Relaxed surfaces of Sc2Zr3N4 (P-3m1)

Miller indices refer to the conventional cell with roughly a = 3.2 Å, c = 13.0 Å. A slab's termination, or an adsorbate's site, needn't be the most stable one. Unless it was free, the lattice is the bulk crystal's, which may come from another functional.

A (10-13) slab (20 N, 10 Sc and 15 Zr atoms, net moment 1.7 μB), relaxed in PBEsol:
45
Lattice="3.2044 0 0 1.6022 15.4233 0 0 0 25.0182" pbc="T T F"
N 1.602 1.778 7.633
Zr 3.204 3.209 7.574
Sc 3.204 0.138 7.842
N 3.204 13.998 7.831
N 3.204 7.704 8.047
N 3.204 10.888 7.982
Zr 1.602 12.47 8.013
Zr 1.602 6.234 8.139
Sc 1.602 9.323 8.099
Zr 1.602 1.856 9.914
N 3.204 0.258 9.982
N 1.602 12.528 10.114
Sc 3.204 14.156 10.13
N 1.602 9.369 10.226
N 1.602 6.184 10.303
Sc 3.204 7.77 10.34
Zr 3.204 10.933 10.27
Zr 3.204 4.599 10.383
Zr 3.204 0.326 12.246
Sc 1.602 12.637 12.43
N 3.204 14.192 12.36
N 3.204 7.831 12.537
Zr 1.602 9.431 12.509
N 3.204 11.032 12.482
Sc 1.602 6.225 12.589
N 3.204 4.671 12.659
Zr 1.602 3.114 12.773
Zr 3.204 14.264 14.635
Zr 3.204 7.93 14.748
Sc 3.204 11.092 14.678
N 1.602 12.678 14.715
N 1.602 9.494 14.792
Sc 3.204 4.707 14.889
N 1.602 6.335 14.904
N 1.602 3.181 15.036
Zr 3.204 1.584 15.104
Sc 1.602 9.539 16.919
Zr 1.602 12.629 16.879
Zr 1.602 6.393 17.005
N 3.204 7.975 17.036
N 3.204 11.158 16.971
Sc 1.602 3.301 17.176
N 3.204 4.865 17.188
Zr 1.602 0.23 17.444
N 3.204 1.662 17.385

A (10-14) slab (20 N, 10 Sc and 15 Zr atoms, net moment 0.6 μB), relaxed in PBEsol:
45
Lattice="3.2044 0 0 0 17.0818 0 0 0 24.5009" pbc="T T F"
Zr 1.602 5.457 7.569
N 0 6.934 7.621
Sc 1.602 8.526 7.871
N 0 10.115 7.961
Zr 1.602 11.683 8.202
N 0 13.219 8.235
Sc 1.602 14.776 8.46
N 0 16.424 8.467
Zr 1.602 0.78 8.572
Zr 0 3.554 9.561
N 1.602 5.138 9.669
Sc 0 6.701 9.888
N 1.602 8.311 9.992
Zr 0 9.856 10.225
N 1.602 11.46 10.29
Sc 0 13.08 10.54
N 1.602 14.612 10.599
Zr 0 16.197 10.741
Zr 1.602 1.734 11.606
N 0 3.315 11.76
Sc 1.602 4.878 11.902
N 0 6.478 12.085
Zr 1.602 8.065 12.25
N 0 9.651 12.416
Sc 1.602 11.252 12.599
N 0 12.815 12.741
Zr 1.602 14.396 12.895
Zr 0 17.014 13.76
N 1.602 1.518 13.902
Sc 0 3.05 13.961
N 1.602 4.67 14.21
Zr 0 6.274 14.276
N 1.602 7.819 14.509
Sc 0 9.429 14.612
N 1.602 10.991 14.832
Zr 0 12.576 14.94
Zr 1.602 15.35 15.929
Sc 1.602 1.354 16.041
N 0 16.787 16.034
N 0 2.911 16.266
Zr 1.602 4.447 16.299
N 0 6.014 16.54
Sc 1.602 7.604 16.629
N 0 9.196 16.88
Zr 1.602 10.673 16.932

A (10-12) slab (16 N, 8 Sc and 12 Zr atoms, net moment 2 μB), relaxed in PBEsol:
36
Lattice="3.2044 0 0 0 14.12 0 0 0 25.4141" pbc="T T F"
Zr 0 3.731 7.6
N 1.602 2.391 7.878
Sc 0 0.862 8.422
N 1.602 13.474 8.653
Zr 0 12 9.061
N 1.602 10.447 9.25
Sc 0 8.934 9.624
N 1.602 7.354 9.842
Zr 1.602 2.956 10.129
Zr 0 5.901 10.082
N 0 1.383 10.521
Sc 1.602 14.019 10.887
N 0 12.416 11.123
Zr 1.602 10.849 11.506
N 0 9.295 11.709
Sc 1.602 7.745 12.065
N 0 6.185 12.305
Zr 0 1.815 12.726
Zr 1.602 4.669 12.688
N 1.602 0.299 13.109
Sc 0 12.859 13.349
N 1.602 11.309 13.705
Zr 0 9.755 13.908
N 1.602 8.188 14.291
Sc 0 6.586 14.527
N 1.602 5.101 14.893
Zr 1.602 0.583 15.332
Zr 0 3.528 15.285
N 0 13.25 15.573
Sc 1.602 11.67 15.79
N 0 10.157 16.164
Zr 1.602 8.604 16.353
N 0 7.13 16.761
Sc 1.602 5.622 16.992
N 0 4.093 17.536
Zr 1.602 2.754 17.814
